Relaxed surfaces of BaIrGa3 (I4mm)

Miller indices refer to the conventional cell with roughly a = 4.4 Å, c = 11.3 Å. A slab's termination, or an adsorbate's site, needn't be the most stable one. Unless it was free, the lattice is the bulk crystal's, which may come from another functional.

A (001) slab (3 Ba, 9 Ga and 3 Ir atoms), relaxed in r2SCAN+rVV10 with the first 5 atoms held:
15
Lattice="4.4943 0 0 0 4.4943 0 0 0 30.0072" pbc="T T F"
Ga 2.247 2.247 13.182
Ba 0 0 14.256
Ir 2.247 2.247 15.665
Ga 2.247 0 16.826
Ga 0 2.247 16.826
Ga 0 0 8.135
Ba 2.247 2.247 8.824
Ir 0 0 10.438
Ga 2.247 0 11.496
Ga 0 2.247 11.496
Ga 0 0 18.568
Ba 2.247 2.247 19.38
Ir 0 0 21.11
Ga 2.247 0 21.919
Ga 0 2.247 21.919

A (107) slab (8 Ba, 24 Ga and 8 Ir atoms), relaxed in r2SCAN+rVV10 with the first 18 atoms held:
40
Lattice="4.4943 0 0 -2.2471 16.593 0 0 0 29.2683" pbc="T T F"
Ga 2.247 5.177 12.192
Ba 0 7.649 12.495
Ga 0 14.858 12.785
Ir 2.247 10.228 13.115
Ga 2.247 12.728 13.5
Ga 2.247 0.917 13.622
Ba 0 3.389 13.925
Ga 0 10.598 14.216
Ir 2.247 5.968 14.546
Ga 2.247 8.468 14.931
Ga 0 13.249 15.053
Ba 2.247 15.721 15.356
Ga 0 6.337 15.646
Ir 2.247 1.707 15.976
Ga 2.247 4.207 16.361
Ga 0 8.989 16.483
Ba 2.247 11.461 16.786
Ga 0 2.077 17.077
Ga 0 2.906 8.19
Ba 2.247 0.08 9.363
Ga 2.247 14.167 9.431
Ir 0 2.247 10.419
Ga 0 4.676 10.788
Ga 2.247 9.581 10.901
Ba 0 12.045 10.923
Ga 2.247 2.711 11.362
Ir 2.247 14.499 11.716
Ga 0 0.35 12.059
Ir 0 14.101 17.63
Ga 0 16.518 17.622
Ga 0 4.57 18.02
Ba 2.247 7.082 18.089
Ga 2.247 14.4 18.414
Ir 0 9.77 19.001
Ga 0 12.171 19.074
Ba 2.247 2.771 19.703
Ga 2.247 10.001 19.783
Ir 0 5.484 20.317
Ga 0 7.852 20.47
Ga 2.247 5.704 21.215

A (103) slab (6 Ba, 18 Ga and 6 Ir atoms), relaxed in r2SCAN+rVV10 with the first 14 atoms held:
30
Lattice="4.4943 0 0 -2.2471 8.564 0 0 0 32.5271" pbc="T T F"
Ir 0 0.64 12.627
Ba 0 6.566 12.903
Ga 2.247 4.135 13.443
Ga 2.247 1.356 13.54
Ga 2.247 8.151 14.926
Ir 2.247 5.666 15.398
Ba 0 3.028 15.675
Ga 2.247 0.597 16.215
Ga 0 6.382 16.312
Ga 2.247 4.613 17.698
Ir 2.247 2.129 18.17
Ba 2.247 8.055 18.446
Ga 0 5.623 18.987
Ga 0 2.844 19.084
Ga 0 4.115 7.896
Ga 0 6.98 9.512
Ba 2.247 1.878 9.9
Ir 0 4.517 10.182
Ga 2.247 5.353 10.355
Ga 2.247 7.964 10.55
Ga 0 3.067 12.214
Ga 2.247 1.086 20.492
Ba 2.247 4.427 21.134
Ir 0 7.114 21.06
Ga 2.247 7.871 21.766
Ga 0 2.008 21.881
Ga 0 5.862 23.129
Ir 0 3.583 23.781
Ba 2.247 0.819 24.038
Ga 2.247 4.072 24.552

A (118) slab (10 Ba, 30 Ga and 10 Ir atoms), relaxed in r2SCAN+rVV10 with the first 20 atoms held:
50
Lattice="6.3559 0 0 3.1779 13.7653 0 0 0 29.5295" pbc="T T F"
Ba 3.178 7.02 12.55
Ir 3.178 10.495 12.632
Ga 3.178 3.673 12.777
Ga 4.767 12.408 13.094
Ga 7.945 12.408 13.094
Ba 6.356 4.085 13.769
Ir 6.356 7.561 13.851
Ga 6.356 0.738 13.997
Ga 4.767 9.473 14.313
Ga 7.945 9.473 14.313
Ba 3.178 1.15 14.989
Ir 3.178 4.626 15.071
Ga 6.356 11.569 15.216
Ga 1.589 6.539 15.533
Ga 4.767 6.539 15.533
Ba 3.178 11.981 16.208
Ir 6.356 1.691 16.29
Ga 3.178 8.634 16.435
Ga 1.589 3.604 16.752
Ga 4.767 3.604 16.752
Ga 6.355 2.632 7.955
Ba 3.177 2.324 8.64
Ga 6.355 12.741 9.374
Ba 3.177 13.21 10.006
Ir 6.356 2.902 10.241
Ga 3.177 9.819 10.431
Ga 1.756 4.606 10.666
Ga 4.6 4.605 10.666
Ba 6.355 9.878 11.264
Ir 6.356 13.573 11.51
Ga 6.356 6.413 11.622
Ga 1.63 1.75 11.775
Ga 4.725 1.75 11.776
Ba 6.356 8.919 17.295
Ir 6.356 12.547 17.63
Ga 1.64 0.706 17.848
Ga 4.716 0.707 17.848
Ga 6.356 5.574 17.867
Ba 3.178 5.948 18.559
Ga 3.178 2.548 18.897
Ir 3.178 9.591 18.864
Ga 4.79 11.357 18.993
Ga 7.922 11.357 18.994
Ba 6.356 2.853 20.166
Ir 6.356 6.633 20.156
Ga 4.767 8.423 20.22
Ga 7.945 8.423 20.22
Ir 3.177 3.844 20.966
Ga 1.668 5.575 21.519
Ga 4.687 5.574 21.518

A (217) slab (10 Ba, 30 Ga and 10 Ir atoms), relaxed in r2SCAN+rVV10 with the first 20 atoms held:
50
Lattice="8.8539 0 0 -1.1407 9.9846 0 0 0 28.9715" pbc="T T F"
Ir 0.619 2.094 12.299
Ga 1.882 4.261 12.624
Ga 4.57 3.557 12.727
Ba 6.351 0.726 12.983
Ga 0.741 7.165 13.228
Ir 7.192 7.902 13.506
Ga 0.741 0.085 13.831
Ga 2.289 9.365 13.934
Ba 4.07 6.534 14.189
Ga 8.455 2.989 14.434
Ir 6.051 3.726 14.713
Ga 7.314 5.893 15.038
Ga 1.148 5.189 15.141
Ba 2.929 2.358 15.396
Ga 6.173 8.797 15.641
Ir 3.77 9.534 15.92
Ga 6.173 1.717 16.245
Ga 0.007 1.012 16.347
Ba 0.648 8.166 16.603
Ga 5.033 4.621 16.848
Ga 3.019 9.014 8.584
Ga 2.31 6.615 8.891
Ba 2.216 3.181 9.245
Ga 5.33 9.778 9.772
Ir 4.215 0.84 10.109
Ga 5.51 2.907 10.152
Ga 7.997 1.932 10.352
Ba -0.142 9.031 10.401
Ga 4.345 5.57 10.8
Ir 1.974 6.305 11.222
Ga 5.676 7.757 11.542
Ga 3.121 8.532 11.484
Ba 7.621 5.002 11.623
Ga 2.981 1.371 12.14
Ir 2.619 5.427 17.205
Ga 3.954 7.536 17.393
Ba 8.256 3.991 17.731
Ga 6.526 6.894 17.674
Ga 3.908 0.552 17.973
Ir 1.526 1.191 18.4
Ga 2.77 3.343 18.545
Ga 5.322 2.635 18.812
Ga 1.492 6.259 19.167
Ba 5.96 9.847 19.227
Ir -0.718 7.067 19.535
Ga 0.384 9.189 19.77
Ga 0.469 2.248 20.299
Ba 4.903 5.554 20.315
Ir 7.095 3.066 20.467
Ga 8.21 5.118 20.952

A (105) slab (6 Ba, 18 Ga and 6 Ir atoms), relaxed in r2SCAN+rVV10 with the first 12 atoms held:
30
Lattice="4.4943 0 0 -2.2471 12.4151 0 0 0 28.6575" pbc="T T F"
Ir 2.247 11.23 12.059
Ga 0 1.342 12.154
Ga 0 11.724 13.11
Ga 2.247 2.039 13.636
Ba 0 4.529 13.652
Ir 2.247 7.163 13.971
Ga 2.247 9.69 14.066
Ga 0 7.656 15.022
Ga 0 10.387 15.548
Ba 0 0.462 15.564
Ir 2.247 3.095 15.883
Ga 2.247 5.623 15.978
Ga 0.001 3.34 7.979
Ba 2.247 0.676 9.547
Ga 2.247 10.582 9.843
Ir -0.001 2.992 10.276
Ga 0 5.443 10.373
Ga 2.246 3.575 11.153
Ba 0 8.627 11.632
Ga 2.247 6.122 11.716
Ga 0 3.631 16.869
Ba 2.248 8.698 17.359
Ga 0.003 6.199 17.578
Ga 2.246 1.483 17.707
Ir -0.001 11.493 17.958
Ga 2.246 11.823 18.71
Ba 2.249 4.592 19.436
Ga 0.001 9.728 19.61
Ir 0.001 7.361 19.754
Ga 2.248 7.677 20.623

A (116) slab (8 Ba, 24 Ga and 8 Ir atoms), relaxed in r2SCAN+rVV10 with the first 15 atoms held:
40
Lattice="6.3559 0 0 0 10.899 0 0 0 28.9976" pbc="T T F"
Ga 3.178 4.639 12.52
Ir 0 8.622 13.152
Ga 1.589 10.575 13.398
Ga 4.767 10.575 13.398
Ba 0 5.159 13.46
Ga 0 1.859 14.06
Ir 3.178 5.842 14.692
Ga 1.589 7.795 14.938
Ga 4.767 7.795 14.938
Ba 3.178 2.38 15
Ga 3.178 9.978 15.6
Ir 0 3.063 16.232
Ga 1.589 5.015 16.478
Ga 4.767 5.015 16.478
Ba 0 10.499 16.54
Ga 0 2.915 7.908
Ba 3.178 2.904 8.573
Ga 3.178 10.595 9.566
Ir 0 3.582 10.11
Ga 1.718 5.364 10.32
Ga 4.638 5.364 10.32
Ba 0 10.849 10.302
Ga 0 7.311 11.054
Ir 3.178 0.636 11.664
Ga 1.618 2.578 11.737
Ga 4.737 2.578 11.737
Ba 3.178 7.983 11.867
Ga 0 7.156 17.356
Ir 3.178 0.311 17.885
Ga 1.642 2.254 17.892
Ga 4.714 2.254 17.892
Ba 3.178 7.575 18.018
Ga 3.178 4.224 18.709
Ga 1.608 10.241 19.413
Ga 4.747 10.241 19.413
Ir 0 8.462 19.531
Ba 0 4.678 19.924
Ir 3.178 5.748 20.622
Ga 1.667 7.528 20.988
Ga 4.689 7.528 20.988

A (104) slab (10 Ba, 30 Ga and 10 Ir atoms), relaxed in r2SCAN+rVV10 with the first 21 atoms held:
50
Lattice="4.4943 0 0 0 20.8508 0 0 0 29.1875" pbc="T T F"
Ba 2.247 17.757 12.241
Ir 0 20.408 12.318
Ga 0 15.275 12.454
Ga 2.247 0.145 13.319
Ga 2.247 10.571 13.319
Ba 0 5.394 13.38
Ir 2.247 8.045 13.456
Ga 2.247 2.912 13.592
Ga 0 8.633 14.457
Ba 2.247 13.882 14.518
Ga 0 19.059 14.457
Ir 0 16.533 14.595
Ga 0 11.4 14.73
Ga 2.247 6.696 15.595
Ga 2.247 17.121 15.595
Ba 0 1.519 15.657
Ir 2.247 4.17 15.733
Ga 2.247 19.888 15.869
Ga 0 4.758 16.734
Ga 0 15.184 16.734
Ba 2.247 10.007 16.795
Ga 0 3.577 8.015
Ga 2.247 12.328 9.013
Ba 2.247 1.206 9.806
Ga 0 6.208 10.027
Ga 0 19.516 10.192
Ir 0 3.698 10.328
Ga 2.247 4.509 10.71
Ba 0 9.59 10.758
Ga 2.247 7.05 11.242
Ga 2.247 14.493 11.193
Ir 2.247 12.039 11.319
Ga 0 2.047 12.223
Ga 0 12.667 12.176
Ir 0 12.61 17.01
Ga 0 7.423 17.166
Ga 2.247 2.729 17.703
Ga 2.247 13.298 17.787
Ba 0 18.382 17.82
Ir 2.247 0.358 18.172
Ga 2.247 15.924 18.251
Ga 0 0.769 18.889
Ga 0 11.124 18.934
Ba 2.247 5.956 19.137
Ir 0 8.774 19.239
Ga 2.247 19.605 19.982
Ga 2.247 9.126 20.086
Ba 0 14.492 20.246
Ir 2.247 17.261 20.33
Ga 0 17.664 21.163

A (105) slab (6 Ba, 18 Ga and 6 Ir atoms), relaxed in r2SCAN+rVV10 with the first 12 atoms held:
30
Lattice="4.4943 0 0 -2.2471 12.4151 0 0 0 26.7455" pbc="T T F"
Ga 2.247 11.51 11.198
Ga 0 1.826 11.724
Ba 2.247 4.316 11.74
Ir 0 6.949 12.059
Ga 0 9.477 12.154
Ga 2.247 7.443 13.11
Ga 2.247 10.173 13.636
Ba 2.247 0.249 13.652
Ir 0 2.882 13.971
Ga 0 5.409 14.066
Ga 2.247 3.376 15.022
Ba 0 8.597 15.564
Ba 0 0.777 7.828
Ga 0 10.706 7.889
Ga 2.247 5.437 8.453
Ga 0 3.837 8.787
Ir 2.247 2.959 8.898
Ba 2.247 8.612 9.606
Ga 0 6.205 9.767
Ir 0 11.052 10.182
Ga 2.247 1.07 10.411
Ga 2.247 6.019 15.689
Ga 0 1.267 15.966
Ir 2.247 11.13 15.999
Ga 0 11.754 16.764
Ga 2.247 1.922 17.225
Ba 0 4.392 17.696
Ga 2.247 9.563 17.825
Ir 2.247 7.191 17.882
Ga 0 7.506 18.755
